Relaxed structures from a DFT study of these cases:
- an O vacancy with 2 N in place of 2 O beside it near the interface of amorphous HfO2 on amorphous In3GaZn2O8
- an O vacancy near the interface of amorphous HfO2 on amorphous In3GaZn2O8

They can include metastable forms and reference structures, such as a clean host or a free molecule. Learned potentials proposed many of the starting structures, and made any amorphous part.

A periodic cell (Ga10Hf40In30N2O157Zn20, charge +3, net moment 1 μB), relaxed in r2SCAN:
259
Lattice="11 0 0 0 11 0 0 0 26.6804" pbc="T T T"
O 7.91 0.949 0.004
O 4.337 5.708 0.349
In 1.729 9.245 0.287
O 5.066 10.991 0.536
Ga 0.843 4.075 0.76
O 3.475 8.24 0.756
O 10.526 5.393 0.925
In 9.632 1.823 0.964
Zn 5.063 1.876 1.06
O 0.416 7.778 1.149
Zn 6.921 7.398 1.44
O 6.982 5.299 1.459
O 7.437 9.622 1.488
O 8.871 7.339 1.598
In 9.637 9.394 1.822
O 0.577 2.606 1.923
In 1.877 0.944 2.031
O 1.941 5.02 2.038
In 4.86 9.495 1.984
O 0.73 10.193 1.95
In 3.668 6.48 2.133
Zn 7.227 0.409 2.213
In 8.885 5.275 2.327
O 3.564 2.165 2.388
Ga 0.747 6.45 2.422
O 9.246 0.408 2.509
O 6.384 2.256 2.525
Zn 5.918 4.114 2.505
O 9.133 3.209 2.75
O 5.396 7.6 2.787
O 3.158 10.412 2.988
Zn 3.015 3.766 3.317
O 2.136 7.3 3.352
O 4.58 5.007 3.531
O 5.838 10.696 3.545
O 10.539 5.886 3.692
Zn 4.333 0.901 3.765
In 1.593 9.226 3.763
Zn 7.778 2.36 3.909
In 10.966 3.427 3.946
O 10.312 9.101 3.925
O 7.931 5.676 4.217
O 0.728 1.319 4.259
In 10.022 0.142 4.556
In 5.81 6.614 4.658
In 9.295 7.392 4.699
O 1.845 3.809 4.875
O 8.082 0.697 4.977
O 7.331 8.1 4.98
In 6.695 9.972 5.326
O 3.621 1.475 5.413
O 7.096 3.094 5.59
O 9.809 3.684 5.659
Ga 8.121 4.665 5.793
O 3.911 6.922 5.796
O 1.915 9.198 5.831
In 2.61 5.303 6.121
In 1.639 1.554 6.18
O 6.337 5.459 6.294
O 4.794 9.745 6.399
O 10.803 0.201 6.578
Zn 5.463 3.557 6.558
O 10.007 8.067 6.551
Ga 3.432 8.484 6.612
Ga 4.302 0.489 6.815
In 7.672 1.508 6.954
Zn 0.394 9.338 7.002
O 7.497 10.438 7.208
O 3.805 4.091 7.281
O 5.601 1.628 7.423
O 8.846 5.466 7.381
O 1.013 5.602 7.389
In 10.548 4.074 7.668
O 2.744 0.478 7.766
Ga 9.264 7.181 7.915
O 0.915 2.448 8.007
Zn 6.662 6.084 8.041
O 9.103 2.404 8.116
O 2.917 8.173 8.454
In 10.428 0.743 8.587
O 6.508 4.109 8.675
O 7.665 7.681 8.731
Zn 1.444 6.671 8.912
O 0.571 9.795 8.981
In 7.015 9.826 9.068
In 4.522 4.49 9.204
O 10.504 7.157 9.339
Zn 5.396 1.431 9.415
In 2.695 10.166 9.397
Zn 2.144 2.328 9.496
O 5.411 6.498 9.557
O 4.897 10.505 9.585
O 9.046 10.2 9.71
O 7.261 1.271 9.768
In 8.058 3.384 9.802
O 10.049 4.356 9.833
O 4.061 2.638 10.028
O 2.887 5.487 9.964
Ga 10.323 8.929 10.19
In 3.762 7.417 10.392
O 10.423 1.356 10.558
O 2.312 0.719 10.73
Ga 9.739 5.973 10.815
In 7.005 7.177 10.877
O 1.596 7.191 11.11
O 6.608 9.212 11.074
O 7.929 5.343 11.211
In 8.511 0.658 11.31
O 9.125 7.748 11.309
O 1.725 3.205 11.376
O 3.359 9.215 11.408
Ga 5.056 10.135 11.545
Zn 0.765 0.445 11.817
In 10.601 3.115 11.775
In 1.889 5.19 11.848
O 8.451 2.787 11.868
O 10.951 9.632 11.897
In 3.622 1.986 12.054
O 10.748 5.277 12.241
O 5.296 7.084 12.241
O 5.463 0.838 12.281
N 4.751 3.797 12.7
In 1.492 8.443 12.689
Zn 7.75 4.285 12.929
Ga 4.632 5.644 13.06
In 9.236 8.764 13.142
O 8.195 10.666 13.094
O 10.745 1.447 13.154
O 2.517 1.009 13.571
N 5.74 4.177 13.641
O 2.951 6.187 13.578
O 5.057 9.777 13.59
O 10.858 7.526 13.829
Zn 5.87 8.068 13.922
O 0.989 3.91 14.021
O 7.719 7.702 14.033
Hf 6.294 0.28 14.232
O 8.971 4.657 14.418
Hf 10.885 5.584 14.404
Zn 3.324 10.467 14.4
O 2.247 8.812 14.572
Zn 9.63 0.632 14.655
Hf 1.054 2.015 14.719
O 5.183 1.791 15.083
O 0.342 10.897 15.364
O 7.95 0.288 15.489
Zn 8.15 6.626 15.532
Hf 2.956 7.237 15.498
O 4.904 7.684 15.613
O 10.268 2.339 15.659
Hf 5.872 3.674 15.775
O 1.446 5.929 15.857
O 5.59 10.555 16.062
O 2.364 2.361 16.236
O 9.932 5.934 16.249
O 7.486 2.713 16.323
O 6.767 5.388 16.314
O 2.919 10.71 16.326
Hf 9.222 3.853 16.425
Hf 1.136 9.807 16.801
Hf 4.242 1.106 16.875
O 7.585 7.855 17.049
O 4.62 3.355 17.234
Hf 5.767 8.848 17.19
O 2.381 7.981 17.295
Hf 7.798 0.863 17.391
O 10.703 8.251 17.409
O 0.054 4.08 17.574
Hf 0.543 6.373 17.689
O 9.483 10.645 17.724
Hf 1.934 3.29 17.937
O 8.528 4.612 18.173
O 5.908 1.23 18.263
O 9.171 2.051 18.308
Hf 6.998 5.976 18.327
O 5.199 7.35 18.404
Hf 8.961 8.759 18.391
O 4.46 9.892 18.491
O 7.163 9.979 18.459
O 1.192 10.707 18.555
O 3.314 1.868 18.674
O 2.105 5.175 18.692
O 0.819 2.142 19.169
Hf 10.398 0.554 19.345
O 5.871 4.781 19.288
Hf 3.56 8.167 19.44
Hf 5.198 2.957 19.464
Hf 9.982 3.672 19.469
O 10.604 5.86 19.495
O 8.245 7.145 19.502
O 1.454 7.717 19.759
O 9.946 9.447 20.044
Hf 5.838 10.666 20.034
Hf 2.441 0.693 20.149
O 6.786 2.417 20.498
O 3.582 6.545 20.647
O 4.477 1.013 20.722
O 8.623 4.508 20.703
Hf 1.484 5.781 20.666
O 9.754 1.967 20.768
O 2.662 9.728 20.756
O 5.01 9.01 20.896
O 0.57 0.185 21.067
O 4.261 3.662 21.142
O 0.417 4.008 21.05
Hf 9.241 6.336 21.174
Hf 0.655 9.059 21.238
O 7.308 10.598 21.334
O 2.255 1.937 21.75
O 0.068 6.971 21.878
Hf 7.471 3.453 22.015
Hf 0.266 2.158 22.146
O 8.002 7.613 22.111
Hf 4.377 5.481 22.223
O 6.391 5.177 22.392
O 2.231 5.625 22.543
Hf 3.87 9.121 22.64
Hf 4.13 2.142 22.681
Hf 8.182 9.528 22.688
O 1.937 8.548 22.841
O 10.194 9.384 22.83
O 4.175 0.024 23.129
O 8.839 5.345 23.078
O 6.173 2.338 23.259
O 8.883 2.608 23.31
O 4.776 7.351 23.271
O 4.017 4.045 23.625
O 0.574 0.679 23.755
O 0.429 3.263 23.846
Hf 7.245 6.572 23.825
Hf 1.345 6.846 23.862
O 7.251 8.636 24.28
O 8.594 10.92 24.276
O 3.207 1.832 24.579
Hf 9.706 4.208 24.579
Hf 7.497 1.705 24.723
Hf 10.489 10.24 24.725
O 6.119 0.177 24.943
O 10.922 5.9 24.922
O 3.736 9.182 24.874
O 5.746 5.782 25.015
O 2.799 6.284 25.07
Hf 4.116 0.109 25.286
Hf 1.167 1.883 25.303
O 0.581 8.492 25.264
O 8.038 3.504 25.532
O 8.41 6.247 25.5
Hf 3.863 4.287 25.604
Hf 4.479 7.362 25.623
Hf 7.273 9.871 26.092
O 10.839 0.549 26.238
O 10.596 3.115 26.216
O 9.284 9.14 26.23
O 5.316 3.109 26.309
O 2.172 3.5 26.303
Zn 6.748 4.683 26.337
Hf 10.036 7.116 26.372
O 2.382 0.301 26.529
O 6.035 8.273 26.579

A periodic cell (Ga10Hf40In30N2O157Zn20, charge +3, net moment 1 μB), relaxed in r2SCAN:
259
Lattice="11 0 0 0 11 0 0 0 26.6804" pbc="T T T"
O 7.907 0.959 0.003
O 4.335 5.724 0.344
In 1.721 9.257 0.281
O 5.056 0.013 0.538
Ga 0.844 4.083 0.76
O 3.468 8.254 0.75
O 10.528 5.404 0.925
In 9.63 1.833 0.961
Zn 5.042 1.893 1.062
O 0.406 7.794 1.152
O 6.981 5.308 1.447
Zn 6.917 7.406 1.43
O 7.429 9.631 1.484
O 8.866 7.345 1.616
In 9.63 9.402 1.812
O 0.572 2.62 1.93
O 0.721 10.212 1.946
In 1.877 0.959 2.013
O 1.936 5.026 2.046
In 4.853 9.505 1.971
In 3.659 6.493 2.122
Zn 7.216 0.426 2.189
In 8.88 5.269 2.317
O 3.552 2.187 2.401
Ga 0.74 6.459 2.418
O 9.236 0.415 2.497
O 6.375 2.264 2.525
Zn 5.908 4.119 2.476
O 9.126 3.209 2.764
O 5.39 7.612 2.781
O 3.149 10.427 2.982
Zn 3.009 3.789 3.342
O 2.13 7.318 3.338
O 4.58 5.018 3.51
O 5.823 10.707 3.537
O 10.539 5.878 3.687
In 1.582 9.24 3.747
Zn 4.319 0.913 3.766
Zn 7.753 2.368 3.92
O 10.3 9.109 3.92
In 10.972 3.45 3.952
O 7.926 5.664 4.212
O 0.705 1.341 4.265
In 10.002 0.155 4.532
In 5.798 6.596 4.632
In 9.278 7.388 4.664
O 1.857 3.833 4.919
O 8.063 0.69 4.97
O 7.314 8.082 4.996
In 6.676 9.963 5.301
O 3.582 1.467 5.416
O 7.09 3.083 5.622
O 9.826 3.7 5.67
Ga 8.117 4.651 5.788
O 3.898 6.9 5.798
O 1.905 9.198 5.822
In 1.604 1.534 6.18
In 2.63 5.28 6.213
O 6.308 5.438 6.266
O 4.773 9.736 6.393
O 10.014 8.014 6.528
O 10.775 0.176 6.566
Ga 3.419 8.47 6.59
Zn 5.485 3.576 6.702
Ga 4.271 0.478 6.805
In 7.651 1.481 6.955
Zn 0.36 9.324 6.965
O 7.465 10.414 7.191
O 5.569 1.609 7.425
O 8.823 5.455 7.372
O 3.81 4.149 7.472
O 1.079 5.57 7.544
In 10.541 4.07 7.684
O 2.726 0.469 7.787
Ga 9.185 7.185 7.88
O 0.892 2.422 7.993
Zn 6.594 6.118 7.983
O 9.091 2.38 8.105
O 2.902 8.139 8.443
In 10.399 0.71 8.572
O 6.498 4.11 8.653
O 7.607 7.683 8.703
Zn 1.279 6.942 8.835
O 0.553 9.717 8.961
In 6.965 9.79 9.044
O 10.379 7.163 9.329
Zn 5.364 1.349 9.409
In 4.584 4.464 9.376
In 2.671 10.127 9.401
Zn 2.155 2.244 9.467
O 5.37 6.547 9.453
O 4.852 10.435 9.61
O 7.236 1.239 9.717
O 9.007 10.163 9.675
In 8.033 3.361 9.777
O 10.008 4.331 9.81
O 4.073 2.573 10.053
Ga 10.262 8.913 10.195
In 3.769 7.366 10.411
O 10.398 1.246 10.552
O 2.325 0.662 10.748
Ga 9.684 5.934 10.817
O 1.652 6.962 10.874
In 6.983 7.161 10.88
O 3.72 5.309 11.078
O 6.613 9.209 11.064
O 1.645 3.179 11.205
O 7.879 5.299 11.176
In 8.443 0.61 11.281
O 9.086 7.715 11.34
O 3.325 9.124 11.436
Ga 5.049 10.078 11.585
In 10.566 3.053 11.674
Zn 0.772 0.376 11.832
O 8.429 2.739 11.825
O 0.028 9.517 11.872
In 1.829 5.049 11.995
In 3.673 1.962 12.077
O 10.682 5.221 12.232
O 5.509 0.8 12.267
O 5.414 7.069 12.331
In 1.572 8.242 12.606
Ga 4.511 5.578 12.833
Zn 7.696 4.194 12.936
O 10.783 1.46 13.126
N 4.536 3.706 13.125
O 8.246 10.656 13.091
In 9.289 8.75 13.157
O 2.904 6.374 13.503
O 2.527 0.987 13.554
O 5.054 9.759 13.597
N 5.766 4.196 13.658
O 10.901 7.438 13.764
O 1.122 3.954 13.909
Zn 5.887 8.026 13.968
Hf 6.316 0.269 14.24
O 7.767 7.829 14.152
O 8.942 4.678 14.412
Hf 10.876 5.538 14.398
Zn 3.305 10.428 14.382
Zn 9.65 0.703 14.62
O 2.162 8.832 14.562
Hf 1.104 2.034 14.683
O 5.224 1.782 15.096
O 0.357 10.994 15.387
O 7.984 0.352 15.468
Zn 8.167 6.63 15.545
Hf 2.935 7.265 15.47
O 10.324 2.472 15.571
O 4.88 7.706 15.641
Hf 5.878 3.705 15.765
O 1.463 5.909 15.85
O 5.64 10.555 16.071
O 2.377 2.368 16.221
O 9.947 5.938 16.243
O 7.489 2.739 16.342
O 6.795 5.396 16.341
O 2.946 10.705 16.314
Hf 9.207 3.877 16.44
Hf 1.144 9.829 16.778
Hf 4.26 1.114 16.863
O 7.581 7.852 17.082
O 4.614 3.372 17.227
Hf 5.769 8.846 17.199
O 2.354 7.983 17.287
Hf 7.8 0.878 17.38
O 10.7 8.268 17.39
O 0.067 4.099 17.581
Hf 0.563 6.393 17.677
O 9.483 10.657 17.716
Hf 1.95 3.309 17.921
O 8.546 4.639 18.2
O 5.911 1.242 18.259
O 9.201 2.073 18.265
Hf 7.007 5.993 18.346
O 5.202 7.357 18.426
Hf 8.967 8.772 18.392
O 4.463 9.901 18.493
O 7.172 9.995 18.469
O 1.206 10.715 18.541
O 3.322 1.877 18.662
O 2.12 5.187 18.696
O 0.838 2.156 19.159
Hf 10.414 0.568 19.323
O 5.878 4.787 19.299
Hf 3.565 8.182 19.442
Hf 5.198 2.967 19.452
Hf 10.002 3.689 19.463
O 10.621 5.877 19.497
O 8.258 7.161 19.518
O 1.46 7.733 19.763
O 9.957 9.464 20.039
Hf 5.846 10.681 20.031
Hf 2.448 0.708 20.138
O 6.79 2.419 20.487
O 4.48 1.028 20.718
O 9.761 1.974 20.746
O 8.645 4.514 20.718
Hf 1.492 5.792 20.661
O 3.586 6.562 20.655
O 2.667 9.743 20.758
O 5.015 9.026 20.898
O 0.576 0.2 21.056
O 4.268 3.672 21.141
O 0.427 4.016 21.052
Hf 9.252 6.346 21.176
Hf 0.661 9.075 21.234
O 7.306 10.614 21.343
O 2.259 1.947 21.746
O 0.075 6.983 21.884
Hf 7.467 3.458 22.001
Hf 0.268 2.165 22.132
O 8.006 7.622 22.114
Hf 4.381 5.49 22.221
O 6.396 5.188 22.389
O 2.235 5.633 22.544
Hf 3.872 9.135 22.636
Hf 4.13 2.152 22.675
Hf 8.182 9.537 22.686
O 1.939 8.562 22.842
O 10.196 9.398 22.826
O 4.178 0.037 23.128
O 8.844 5.366 23.089
O 6.174 2.346 23.257
O 8.883 2.617 23.297
O 4.776 7.364 23.274
O 4.019 4.054 23.624
O 0.576 0.687 23.75
O 0.428 3.268 23.84
Hf 7.247 6.582 23.822
Hf 1.342 6.856 23.852
O 7.251 8.647 24.281
O 8.594 10.928 24.277
O 3.205 1.843 24.577
Hf 9.71 4.213 24.569
Hf 7.499 1.714 24.714
Hf 10.491 10.25 24.719
O 6.119 0.188 24.944
O 10.92 5.91 24.921
O 3.733 9.197 24.873
O 5.744 5.792 25.01
O 2.796 6.295 25.068
Hf 4.116 0.123 25.282
Hf 1.166 1.895 25.296
O 0.577 8.501 25.262
O 8.041 3.51 25.525
O 8.402 6.265 25.511
Hf 3.859 4.302 25.6
Hf 4.475 7.374 25.612
Hf 7.274 9.879 26.085
O 10.838 0.561 26.233
O 10.598 3.127 26.216
O 9.283 9.148 26.232
O 5.31 3.129 26.317
O 2.172 3.508 26.305
Zn 6.751 4.693 26.323
Hf 10.034 7.122 26.367
O 2.379 0.314 26.528
O 6.027 8.289 26.577

A periodic cell (Ga10Hf40In30N2O157Zn20, charge -1, net moment 1 μB), relaxed in r2SCAN:
259
Lattice="11 0 0 0 11 0 0 0 26.6804" pbc="T T T"
O 4.334 5.722 0.321
In 1.723 9.253 0.284
O 5.059 10.987 0.507
Ga 0.834 4.074 0.746
O 3.476 8.248 0.717
O 10.497 5.376 0.891
In 9.613 1.827 0.954
Zn 5.051 1.86 1.078
O 0.411 7.759 1.118
O 6.981 5.287 1.426
Zn 6.9 7.385 1.429
O 7.416 9.64 1.474
O 8.851 7.326 1.567
In 9.621 9.37 1.803
O 0.555 2.609 1.901
O 0.706 10.186 1.92
O 1.93 5.026 2.007
In 4.845 9.497 1.972
In 1.839 0.949 2.077
In 3.658 6.479 2.108
Zn 7.228 0.387 2.316
In 8.871 5.253 2.323
O 3.55 2.159 2.406
Ga 0.735 6.447 2.415
O 9.239 0.387 2.472
O 6.394 2.24 2.517
Zn 5.928 4.097 2.484
O 9.114 3.187 2.739
O 5.379 7.594 2.756
O 3.128 10.4 2.966
Zn 3.017 3.778 3.347
O 2.126 7.324 3.293
O 4.584 5.005 3.475
O 5.79 10.677 3.549
O 10.512 5.871 3.663
Zn 4.287 0.879 3.8
In 1.558 9.224 3.77
O 10.275 9.057 3.894
Zn 7.747 2.421 3.962
In 10.969 3.419 3.973
O 0.703 1.28 4.215
O 7.876 5.609 4.216
In 9.966 0.11 4.516
In 5.751 6.568 4.668
In 9.239 7.353 4.688
O 8.016 0.672 4.926
O 1.852 3.851 4.873
O 7.272 8.067 4.9
In 6.646 9.924 5.341
O 3.522 1.385 5.441
O 9.753 3.629 5.634
O 7.016 3.08 5.66
Ga 8.05 4.638 5.835
O 3.854 6.875 5.755
O 1.871 9.166 5.831
In 1.546 1.349 6.19
In 2.629 5.212 6.285
O 6.295 5.469 6.35
O 4.746 9.7 6.363
O 10.715 0.096 6.512
O 9.879 7.992 6.556
Ga 3.394 8.426 6.615
Ga 4.245 0.427 6.846
In 7.635 1.435 6.925
Zn 5.471 3.571 6.918
Zn 0.31 9.216 6.975
O 7.491 10.362 7.211
O 5.574 1.546 7.404
O 8.801 5.357 7.402
O 0.958 5.564 7.421
O 3.82 4.221 7.609
In 10.52 4.009 7.66
O 2.701 0.366 7.816
O 0.828 2.327 7.93
Ga 9.111 7.095 7.921
O 9.056 2.328 8.094
Zn 6.377 6.047 8.141
O 2.946 8.107 8.43
In 10.319 0.598 8.56
O 7.518 7.58 8.742
O 6.352 4.067 8.805
O 0.516 9.772 8.875
Zn 1.358 6.677 8.963
In 7.032 9.692 9.092
O 10.368 7.035 9.275
Zn 5.408 1.268 9.399
Zn 2.102 2.062 9.367
In 2.627 9.983 9.45
O 4.92 10.346 9.598
O 7.27 1.177 9.738
In 4.384 4.41 9.715
O 5.315 6.445 9.739
O 9.071 10.032 9.733
O 3.969 2.361 9.835
In 7.99 3.316 9.772
O 9.976 4.266 9.808
O 2.614 5.669 10.154
Ga 10.514 8.803 10.275
O 10.387 1.228 10.527
In 3.687 7.403 10.563
O 1.263 7.936 10.744
O 2.275 0.527 10.756
Ga 9.774 5.937 10.781
In 6.948 7.108 11.022
O 1.618 3.023 11.135
O 7.939 5.29 11.199
O 6.651 9.156 11.161
In 8.518 0.538 11.268
O 9.135 7.671 11.339
In 10.609 3.046 11.592
O 3.477 9.159 11.599
Ga 5.111 10.119 11.59
O 8.443 2.716 11.836
Zn 0.747 0.389 11.858
In 3.607 1.984 11.949
N 4.195 4.08 11.954
In 2.085 4.822 12.057
O 10.806 9.695 12.089
O 5.458 0.882 12.242
O 10.812 5.232 12.194
O 5.268 6.911 12.442
Zn 8.294 4.348 12.834
In 1.379 8.35 12.792
In 9.126 8.79 13.121
O 8.075 10.7 13.072
O 10.806 1.514 13.158
Ga 4.751 5.283 13.17
O 2.23 6.474 13.45
O 2.619 1.012 13.576
O 5.194 9.865 13.675
O 1.21 3.91 13.927
O 10.691 7.554 13.928
O 7.674 7.688 14.042
Zn 5.804 8.021 13.983
Hf 6.367 0.422 14.202
Zn 3.373 10.371 14.339
O 9.12 4.733 14.43
Hf 0.096 5.652 14.394
Zn 9.77 0.749 14.697
Hf 1.185 2.051 14.679
O 2.248 8.782 14.712
N 4.5 5.347 14.967
O 5.271 2.05 15.052
O 8.077 0.42 15.415
Hf 3.149 6.947 15.38
O 0.475 10.976 15.405
Zn 8.327 6.722 15.524
O 10.41 2.489 15.64
O 4.859 8.068 15.688
Hf 5.705 3.956 15.878
O 1.543 5.833 15.958
O 2.483 2.421 16.215
O 5.816 10.817 16.161
O 7.495 2.821 16.345
O 10.055 5.975 16.257
O 3.108 10.762 16.301
Hf 9.229 3.916 16.437
O 7.042 5.414 16.377
Hf 1.363 9.746 16.654
Hf 4.33 1.237 16.822
O 7.65 7.955 17.032
Hf 5.814 8.964 17.193
Hf 7.792 0.965 17.318
O 2.517 7.832 17.34
O 4.628 3.489 17.397
O 10.811 8.311 17.376
O 0.129 4.11 17.623
Hf 0.655 6.44 17.705
O 9.491 10.707 17.659
Hf 2.004 3.338 17.913
O 8.645 4.668 18.241
O 5.937 1.319 18.295
O 9.24 2.093 18.265
Hf 7.099 6.048 18.335
Hf 9.044 8.835 18.319
O 5.322 7.403 18.416
O 4.497 9.91 18.531
O 7.229 10.061 18.508
O 1.3 10.671 18.472
O 3.372 1.887 18.649
O 2.197 5.175 18.761
O 0.908 2.132 19.127
Hf 10.492 0.566 19.234
O 6.004 4.827 19.326
Hf 3.588 8.147 19.336
Hf 10.056 3.677 19.449
Hf 5.25 3.013 19.474
O 10.683 5.869 19.528
O 8.362 7.208 19.485
O 1.469 7.71 19.744
O 10.015 9.497 19.991
Hf 5.914 10.709 20.038
Hf 2.514 0.668 20.069
O 6.84 2.455 20.516
O 4.53 1.053 20.717
O 9.84 1.934 20.719
O 8.722 4.502 20.746
Hf 1.528 5.775 20.664
O 3.628 6.604 20.663
O 2.732 9.697 20.715
O 5.119 9.063 20.927
O 0.657 0.177 21.004
O 4.282 3.704 21.139
O 0.497 3.987 21.051
Hf 9.295 6.351 21.148
Hf 0.708 9.076 21.191
O 7.361 10.68 21.374
O 2.311 1.92 21.702
O 0.098 6.979 21.899
Hf 7.499 3.495 22.017
Hf 0.334 2.134 22.091
O 8.032 7.617 22.092
Hf 4.398 5.51 22.223
O 6.409 5.208 22.382
O 2.265 5.643 22.548
Hf 3.917 9.133 22.582
Hf 4.15 2.151 22.654
Hf 8.213 9.534 22.66
O 1.968 8.566 22.813
O 10.227 9.402 22.791
O 4.186 0.034 23.106
O 8.849 5.36 23.089
O 6.188 2.359 23.252
O 8.901 2.607 23.284
O 4.813 7.365 23.273
O 4.036 4.055 23.618
O 0.613 0.665 23.731
O 0.445 3.241 23.814
Hf 7.257 6.593 23.81
Hf 1.349 6.878 23.837
O 8.62 10.922 24.246
O 7.274 8.655 24.257
Hf 9.735 4.192 24.545
O 3.219 1.841 24.556
Hf 7.522 1.698 24.685
Hf 10.508 10.241 24.697
O 3.757 9.19 24.845
O 6.13 0.182 24.916
O 10.928 5.904 24.896
O 5.755 5.781 24.996
O 2.802 6.301 25.049
O 0.589 8.498 25.24
Hf 4.12 0.111 25.261
Hf 1.179 1.874 25.289
O 8.045 3.508 25.49
O 8.398 6.273 25.491
Hf 3.863 4.295 25.592
Hf 4.485 7.373 25.597
Hf 7.278 9.887 26.082
O 10.837 0.55 26.205
O 10.599 3.105 26.187
O 9.286 9.141 26.21
O 5.296 3.118 26.331
O 2.164 3.511 26.277
Zn 6.752 4.672 26.307
Hf 10.029 7.106 26.352
O 2.379 0.303 26.493
O 6.052 8.269 26.544
O 7.926 0.953 26.63
